Relaxed structures from a DFT study of V on Si's site at the 90° Shockley partial in Si (Fd-3m)

They can include metastable forms and reference structures, such as a clean host or a free molecule. Learned potentials proposed many of the starting structures, and made any amorphous part.

The defect in the dipole's cell (Si575V, net moment 1 μB), relaxed in r2SCAN:
576
Lattice="18.8602 -18.9094 0.0129 21.0645 18.9094 -0.0214 0 0 15.3992" pbc="T T T"
Si 19.644 -16.149 0.019
Si 21.831 -15.346 0.019
Si 15.065 -13.01 0.012
Si 21.738 -12.988 0.013
Si 17.286 -12.207 0.014
Si 23.923 -12.157 0.012
Si 10.544 -9.885 0.011
Si 17.259 -9.842 0.011
Si 23.9 -9.815 0.008
Si 19.485 -9.054 0.01
Si 19.519 -6.693 0.011
Si 26.132 -6.691 0.001
Si 8.26 -5.886 0.008
Si 15.067 -5.902 0.004
Si 21.747 -5.901 0.008
Si 28.344 -5.922 0.023
Si 34.841 -3.668 0.008
Si 28.393 -3.575 0.032
Si 15.167 -3.535 0.004
Si 21.853 -3.542 0.009
Si 3.684 -2.755 0.02
Si 17.441 -2.759 0.005
Si 24.087 -2.748 0.002
Si 17.736 -0.409 0.013
Si 1.088 0.397 0.032
Si 19.974 0.396 -0.006
Si 20.248 2.746 0.005
Si 34.044 2.68 0.018
Si 7.339 2.792 0.001
Si 13.74 2.895 0.017
Si 22.493 3.546 0.005
Si 36.241 3.537 0.014
Si 15.948 3.605 0.007
Si 29.338 5.838 0.02
Si 16.011 5.941 0.01
Si 22.608 5.904 0.003
Si 31.597 6.617 -0.01
Si 18.223 6.707 0.003
Si 24.851 6.683 0.004
Si 24.888 9.049 0.002
Si 11.642 9.067 -0.009
Si 18.249 9.052 0.006
Si 13.848 9.829 0.024
Si 20.456 9.847 -0.002
Si 27.123 9.832 0.011
Si 20.426 12.202 -0.002
Si 27.102 12.207 0
Si 16.036 12.915 -0.002
Si 22.633 12.995 -0.005
Si 22.542 15.353 -0.006
Si 18.127 16.123 -0.004
Si 3.353 -0.396 0.081
Si 7.632 0.429 0.071
Si 29.237 3.449 0.06
Si 13.83 12.164 0.058
Si 30.612 -2.859 0.164
Si 13.347 0.612 0.263
Si 31.19 -0.632 0.707
Si 11.134 0.617 1.255
Si 33.387 -0.631 1.689
Si 11.721 -3.428 1.804
Si 10.575 2.869 1.759
Si 16.338 -16.15 1.949
Si 18.534 -15.345 1.949
Si 18.421 -12.989 1.937
Si 25.023 -12.956 1.923
Si 13.892 -12.264 1.935
Si 20.628 -12.197 1.936
Si 13.89 -9.87 1.927
Si 20.597 -9.841 1.933
Si 27.187 -9.815 1.907
Si 16.13 -9.067 1.938
Si 29.404 -9.091 1.927
Si 9.429 -9.05 1.937
Si 22.806 -9.04 1.934
Si 29.402 -6.77 1.935
Si 16.166 -6.69 1.94
Si 22.836 -6.689 1.932
Si 9.436 -6.643 1.927
Si 18.413 -5.91 1.937
Si 25.052 -5.905 1.926
Si 11.687 -5.829 1.867
Si 25.144 -3.553 1.927
Si 4.836 -3.532 1.948
Si 18.518 -3.546 1.94
Si 33.769 -2.921 1.941
Si 20.769 -2.753 1.931
Si 14.057 -2.704 1.908
Si 21.04 -0.401 1.915
Si 27.616 -0.423 1.882
Si 23.308 0.393 1.868
Si 37.726 0.4 1.926
Si 23.589 2.744 1.926
Si 4.077 2.762 1.934
Si 16.959 2.755 1.937
Si 32.732 3.371 1.917
Si 19.184 3.544 1.933
Si 25.868 3.502 1.929
Si 6.227 3.611 1.905
Si 12.707 3.732 1.921
Si 32.717 5.788 1.913
Si 19.292 5.899 1.929
Si 25.974 5.876 1.921
Si 12.731 6.04 1.931
Si 14.945 6.741 1.934
Si 21.515 6.698 1.927
Si 8.341 6.771 1.862
Si 28.259 9.037 1.937
Si 14.952 9.069 1.946
Si 21.553 9.057 1.927
Si 17.155 9.837 1.933
Si 23.777 9.849 1.924
Si 17.127 12.176 1.938
Si 23.756 12.213 1.923
Si 19.315 12.983 1.926
Si 25.979 13.011 1.925
Si 19.225 15.333 1.923
Si 21.407 16.142 1.919
Si 21.094 18.5 1.931
Si 31.597 -6.013 2.023
Si 27.361 -2.779 1.959
Si 7.061 -2.706 1.956
Si 14.528 -0.374 2.009
Si 4.483 0.416 2.001
Si 16.745 0.4 1.961
Si 30.369 2.652 2.007
Si 28.236 6.641 1.958
Si 31.586 -3.688 2.102
Si 6.796 -0.339 2.106
Si 29.814 0.345 2.313
Si 11.233 -0.343 3.462
Si 34.272 0.335 3.695
Si 9.467 3.686 3.695
Si 26.089 -9.065 3.84
Si 12.775 -9.037 3.844
Si 12.792 -6.636 3.823
Si 24.078 -2.756 3.848
Si 10.661 -2.651 3.752
Si 24.296 -0.402 3.823
Si 36.58 -0.421 3.793
Si 26.515 0.375 3.774
Si 33.983 2.701 3.824
Si 13.678 2.783 3.827
Si 36.21 3.528 3.835
Si 22.62 5.906 3.847
Si 9.448 6.011 3.764
Si 31.606 6.627 3.848
Si 24.865 6.69 3.843
Si 24.906 9.065 3.844
Si 27.146 12.257 3.845
Si 22.622 12.987 3.846
Si 22.526 15.343 3.844
Si 18.117 16.141 3.843
Si 19.654 -16.145 3.873
Si 21.837 -15.34 3.872
Si 15.062 -13.015 3.857
Si 21.733 -12.99 3.862
Si 17.286 -12.216 3.861
Si 23.925 -12.191 3.857
Si 10.546 -9.877 3.859
Si 17.261 -9.851 3.858
Si 23.89 -9.848 3.856
Si 19.487 -9.061 3.858
Si 19.522 -6.701 3.857
Si 26.095 -6.737 3.851
Si 28.31 -6.034 3.856
Si 15.054 -5.873 3.863
Si 21.747 -5.904 3.856
Si 8.324 -5.807 3.861
Si 28.335 -3.726 3.865
Si 34.83 -3.624 3.893
Si 15.128 -3.496 3.869
Si 21.851 -3.549 3.852
Si 8.313 -3.391 3.853
Si 3.66 -2.763 3.864
Si 17.421 -2.745 3.867
Si 3.341 -0.403 3.872
Si 17.719 -0.395 3.922
Si 1.112 0.406 3.85
Si 13.429 0.425 3.901
Si 19.99 0.394 3.874
Si 20.256 2.746 3.857
Si 26.977 2.705 3.868
Si 7.295 2.894 3.857
Si 22.501 3.543 3.85
Si 15.893 3.555 3.856
Si 29.35 5.824 3.905
Si 15.986 5.908 3.859
Si 18.203 6.684 3.853
Si 11.639 6.777 3.852
Si 18.237 9.032 3.853
Si 11.636 9.097 3.86
Si 13.855 9.818 3.88
Si 20.443 9.837 3.851
Si 27.145 9.867 3.853
Si 13.844 12.14 3.915
Si 20.417 12.192 3.85
Si 16.026 12.946 3.868
Si 30.469 -2.864 4.031
Si 29.32 3.425 3.966
Si 7.706 0.604 4.123
Si 29.912 -0.61 4.528
Si 9.909 0.608 5.124
Si 27.696 -0.606 5.523
Si 10.443 2.854 5.628
Si 11.711 -3.437 5.738
Si 33.42 -0.433 5.722
Si 37.706 0.395 5.71
Si 8.355 6.753 5.715
Si 21.111 18.51 5.746
Si 16.298 -16.157 5.788
Si 18.507 -15.357 5.793
Si 18.412 -12.998 5.79
Si 25.022 -12.941 5.796
Si 13.938 -12.21 5.782
Si 20.621 -12.207 5.789
Si 20.587 -9.851 5.786
Si 13.914 -9.834 5.769
Si 27.194 -9.824 5.761
Si 9.429 -9.052 5.786
Si 16.149 -9.05 5.781
Si 22.795 -9.057 5.78
Si 29.399 -9.06 5.796
Si 16.181 -6.683 5.778
Si 22.819 -6.711 5.782
Si 29.398 -6.737 5.805
Si 9.435 -6.65 5.784
Si 31.603 -5.996 5.847
Si 18.426 -5.906 5.781
Si 25.03 -5.939 5.776
Si 11.682 -5.835 5.762
Si 25.093 -3.603 5.779
Si 4.822 -3.546 5.779
Si 18.534 -3.548 5.779
Si 27.303 -2.889 5.77
Si 20.784 -2.751 5.779
Si 33.71 -2.796 5.788
Si 7.032 -2.709 5.77
Si 14.018 -2.698 5.818
Si 21.065 -0.402 5.79
Si 4.325 0.41 5.822
Si 16.584 0.405 5.846
Si 23.304 0.405 5.771
Si 16.941 2.749 5.783
Si 4.084 2.774 5.784
Si 23.591 2.755 5.776
Si 19.172 3.537 5.774
Si 25.865 3.531 5.772
Si 32.858 3.505 5.785
Si 6.238 3.633 5.801
Si 12.654 3.587 5.755
Si 12.699 5.933 5.763
Si 19.288 5.894 5.775
Si 25.966 5.897 5.774
Si 32.781 5.878 5.772
Si 14.911 6.698 5.786
Si 21.513 6.69 5.771
Si 28.222 6.669 5.799
Si 14.934 9.038 5.803
Si 21.552 9.05 5.772
Si 28.254 9.054 5.781
Si 17.145 9.81 5.778
Si 23.776 9.839 5.769
Si 17.126 12.15 5.777
Si 23.752 12.203 5.767
Si 19.309 12.985 5.773
Si 25.971 13.001 5.767
Si 19.223 15.342 5.77
Si 21.409 16.147 5.769
Si 31.582 -3.673 5.905
Si 6.532 -0.374 5.883
Si 14.263 -0.336 5.947
Si 30.632 2.684 5.875
Si 31.234 0.378 6.176
Si 9.816 -0.373 7.309
Si 26.779 0.341 7.54
Si 10.411 -2.682 7.596
Si 24.455 -0.406 7.64
Si 34.523 0.371 7.607
Si 9.464 3.679 7.588
Si 9.44 6.003 7.642
Si 19.645 -16.148 7.717
Si 21.832 -15.345 7.718
Si 15.069 -13 7.715
Si 21.738 -12.988 7.714
Si 17.29 -12.204 7.717
Si 23.922 -12.157 7.713
Si 10.548 -9.869 7.715
Si 17.261 -9.838 7.713
Si 23.899 -9.816 7.709
Si 12.784 -9.057 7.697
Si 19.487 -9.052 7.712
Si 26.107 -9.032 7.687
Si 12.814 -6.671 7.674
Si 19.521 -6.691 7.712
Si 26.13 -6.692 7.702
Si 8.262 -5.886 7.709
Si 15.07 -5.899 7.705
Si 21.75 -5.9 7.709
Si 28.342 -5.922 7.725
Si 28.389 -3.577 7.734
Si 34.815 -3.639 7.685
Si 8.189 -3.512 7.698
Si 15.168 -3.532 7.704
Si 21.856 -3.541 7.709
Si 3.685 -2.754 7.719
Si 17.442 -2.758 7.704
Si 24.092 -2.748 7.702
Si 17.737 -0.408 7.712
Si 36.732 -0.413 7.665
Si 1.091 0.399 7.73
Si 19.975 0.395 7.694
Si 20.243 2.746 7.699
Si 27.014 2.703 7.659
Si 34.009 2.705 7.719
Si 7.341 2.793 7.702
Si 13.738 2.895 7.717
Si 29.326 3.444 7.723
Si 22.485 3.546 7.692
Si 36.223 3.545 7.707
Si 15.945 3.605 7.707
Si 29.354 5.839 7.71
Si 16.01 5.94 7.709
Si 22.607 5.905 7.698
Si 31.607 6.639 7.697
Si 11.643 6.746 7.684
Si 18.222 6.705 7.701
Si 24.85 6.686 7.696
Si 18.249 9.049 7.703
Si 11.641 9.07 7.694
Si 24.887 9.052 7.697
Si 13.847 9.833 7.728
Si 20.455 9.848 7.697
Si 27.121 9.841 7.702
Si 20.426 12.203 7.695
Si 27.101 12.213 7.695
Si 16.025 12.936 7.689
Si 22.633 12.997 7.694
Si 22.543 15.355 7.692
Si 18.11 16.132 7.691
Si 3.355 -0.395 7.781
Si 7.633 0.429 7.771
Si 13.827 12.168 7.763
Si 30.603 -2.843 7.866
Si 13.347 0.612 7.963
Si 31.141 -0.598 8.37
Si 11.134 0.617 8.955
Si 33.351 -0.617 9.363
Si 11.721 -3.428 9.506
Si 10.575 2.868 9.46
Si 16.332 -16.15 9.639
Si 18.53 -15.345 9.643
Si 18.421 -12.989 9.64
Si 25.024 -12.954 9.623
Si 13.891 -12.263 9.639
Si 20.628 -12.196 9.638
Si 13.89 -9.869 9.63
Si 20.598 -9.84 9.634
Si 27.188 -9.811 9.608
Si 16.13 -9.067 9.639
Si 29.404 -9.084 9.63
Si 9.429 -9.048 9.642
Si 22.807 -9.038 9.635
Si 29.403 -6.761 9.638
Si 16.166 -6.69 9.641
Si 22.838 -6.688 9.634
Si 9.436 -6.642 9.63
Si 18.413 -5.909 9.638
Si 25.054 -5.901 9.627
Si 11.687 -5.828 9.569
Si 4.837 -3.532 9.648
Si 18.519 -3.545 9.64
Si 25.146 -3.55 9.63
Si 33.758 -2.905 9.629
Si 20.77 -2.752 9.63
Si 14.057 -2.704 9.608
Si 21.045 -0.401 9.613
Si 27.615 -0.416 9.589
Si 23.316 0.392 9.563
Si 37.723 0.401 9.611
Si 23.586 2.744 9.602
Si 4.078 2.763 9.634
Si 16.959 2.755 9.635
Si 32.723 3.378 9.64
Si 19.184 3.544 9.63
Si 25.862 3.505 9.583
Si 6.228 3.612 9.605
Si 12.708 3.731 9.622
Si 32.715 5.793 9.622
Si 19.292 5.898 9.627
Si 25.972 5.88 9.609
Si 12.731 6.039 9.631
Si 14.946 6.74 9.634
Si 21.515 6.698 9.624
Si 28.228 6.659 9.634
Si 8.342 6.774 9.563
Si 28.256 9.048 9.622
Si 14.953 9.067 9.646
Si 21.554 9.057 9.624
Si 17.156 9.838 9.626
Si 23.778 9.849 9.622
Si 17.127 12.177 9.62
Si 23.757 12.213 9.621
Si 19.315 12.984 9.621
Si 25.98 13.011 9.623
Si 19.222 15.334 9.612
Si 21.405 16.143 9.614
Si 21.092 18.501 9.625
Si 31.594 -5.995 9.729
Si 27.363 -2.771 9.659
Si 7.061 -2.706 9.656
Si 14.528 -0.375 9.709
Si 4.484 0.417 9.701
Si 16.745 0.4 9.66
Si 30.356 2.674 9.719
Si 31.576 -3.665 9.806
Si 6.796 -0.339 9.806
Si 29.808 0.368 10.023
Si 11.233 -0.343 11.162
Si 34.279 0.318 11.369
Si 9.467 3.686 11.395
Si 26.098 -9.051 11.54
Si 12.77 -9.044 11.547
Si 12.791 -6.641 11.525
Si 24.076 -2.754 11.549
Si 10.66 -2.651 11.453
Si 24.297 -0.401 11.525
Si 36.588 -0.427 11.481
Si 1.11 0.406 11.546
Si 26.513 0.385 11.478
Si 26.915 2.725 11.535
Si 33.996 2.678 11.529
Si 13.681 2.783 11.527
Si 22.507 3.542 11.538
Si 36.215 3.517 11.532
Si 22.62 5.906 11.543
Si 9.448 6.011 11.464
Si 24.865 6.689 11.537
Si 18.238 9.033 11.549
Si 24.906 9.064 11.541
Si 20.445 9.836 11.55
Si 27.145 9.864 11.549
Si 20.417 12.191 11.546
Si 27.145 12.255 11.544
Si 22.623 12.985 11.544
Si 22.525 15.341 11.54
Si 18.125 16.137 11.537
Si 19.652 -16.144 11.569
Si 21.837 -15.338 11.57
Si 15.055 -13.026 11.56
Si 21.737 -12.986 11.562
Si 17.28 -12.221 11.563
Si 23.929 -12.185 11.557
Si 10.543 -9.89 11.564
Si 17.259 -9.855 11.559
Si 23.897 -9.839 11.556
Si 19.485 -9.063 11.559
Si 19.521 -6.703 11.557
Si 26.109 -6.718 11.553
Si 28.326 -6.001 11.561
Si 15.052 -5.876 11.564
Si 21.746 -5.904 11.556
Si 8.323 -5.807 11.563
Si 28.357 -3.68 11.574
Si 34.844 -3.644 11.563
Si 15.127 -3.497 11.57
Si 21.85 -3.549 11.553
Si 8.313 -3.391 11.554
Si 3.659 -2.765 11.563
Si 17.42 -2.746 11.566
Si 3.34 -0.404 11.57
Si 17.72 -0.396 11.621
Si 13.429 0.425 11.601
Si 19.991 0.394 11.571
Si 20.26 2.747 11.552
Si 7.294 2.894 11.557
Si 29.208 3.475 11.609
Si 15.896 3.554 11.556
Si 15.989 5.906 11.558
Si 29.32 5.852 11.58
Si 31.592 6.609 11.556
Si 18.205 6.684 11.551
Si 11.64 6.776 11.552
Si 11.638 9.097 11.559
Si 13.856 9.818 11.578
Si 13.845 12.141 11.61
Si 16.033 12.932 11.555
Si 30.492 -2.795 11.746
Si 7.705 0.604 11.823
Si 29.942 -0.494 12.28
Si 9.908 0.608 12.823
Si 27.708 -0.565 13.243
Si 10.443 2.853 13.327
Si 11.71 -3.439 13.438
Si 33.541 -0.539 13.409
Si 37.708 0.39 13.407
Si 8.356 6.754 13.414
Si 21.112 18.508 13.443
Si 16.305 -16.161 13.487
Si 18.511 -15.358 13.492
Si 18.412 -12.999 13.489
Si 25.023 -12.94 13.496
Si 13.904 -12.251 13.482
Si 20.621 -12.206 13.488
Si 13.898 -9.863 13.469
Si 20.589 -9.85 13.486
Si 27.196 -9.821 13.46
Si 9.425 -9.056 13.487
Si 16.137 -9.066 13.481
Si 22.798 -9.053 13.48
Si 29.401 -9.057 13.493
Si 9.433 -6.653 13.484
Si 16.174 -6.694 13.477
Si 22.823 -6.706 13.482
Si 29.403 -6.733 13.503
Si 31.607 -5.991 13.541
Si 18.42 -5.913 13.48
Si 25.035 -5.928 13.477
Si 11.68 -5.837 13.462
Si 18.529 -3.552 13.479
Si 25.101 -3.589 13.479
Si 4.821 -3.55 13.479
Si 27.311 -2.858 13.476
Si 33.761 -2.874 13.49
Si 20.78 -2.753 13.479
Si 7.03 -2.709 13.47
Si 14.017 -2.698 13.518
Si 21.06 -0.403 13.489
Si 4.322 0.41 13.521
Si 16.586 0.406 13.545
Si 23.297 0.405 13.47
V 30.485 2.528 13.535
Si 16.947 2.749 13.483
Si 4.081 2.775 13.482
Si 23.578 2.757 13.476
Si 32.833 3.366 13.497
Si 19.181 3.537 13.475
Si 25.843 3.537 13.47
Si 6.237 3.633 13.5
Si 12.655 3.586 13.454
Si 32.743 5.788 13.473
Si 12.7 5.931 13.462
Si 19.29 5.896 13.475
Si 25.958 5.901 13.474
Si 14.912 6.697 13.484
Si 21.517 6.688 13.471
Si 28.215 6.67 13.499
Si 14.936 9.036 13.499
Si 21.553 9.048 13.472
Si 28.25 9.052 13.483
Si 17.147 9.808 13.476
Si 23.778 9.836 13.469
Si 17.13 12.147 13.473
Si 23.751 12.2 13.467
Si 19.312 12.981 13.471
Si 25.972 12.996 13.468
Si 19.227 15.336 13.467
Si 21.412 16.145 13.466
Si 31.596 -3.664 13.6
Si 6.529 -0.374 13.582
Si 14.263 -0.336 13.646
Si 31.454 0.32 13.935
Si 9.815 -0.374 15.008
Si 10.41 -2.683 15.295
Si 24.441 -0.406 15.344
Si 34.553 0.345 15.321
Si 26.756 0.35 15.252
Si 9.463 3.679 15.286
Si 9.44 6.002 15.341
Si 12.778 -9.065 15.394
Si 26.108 -9.031 15.385
Si 12.812 -6.677 15.372
Si 8.187 -3.512 15.397
Si 36.758 -0.423 15.373
Si 26.954 2.711 15.382
Si 11.643 6.744 15.382
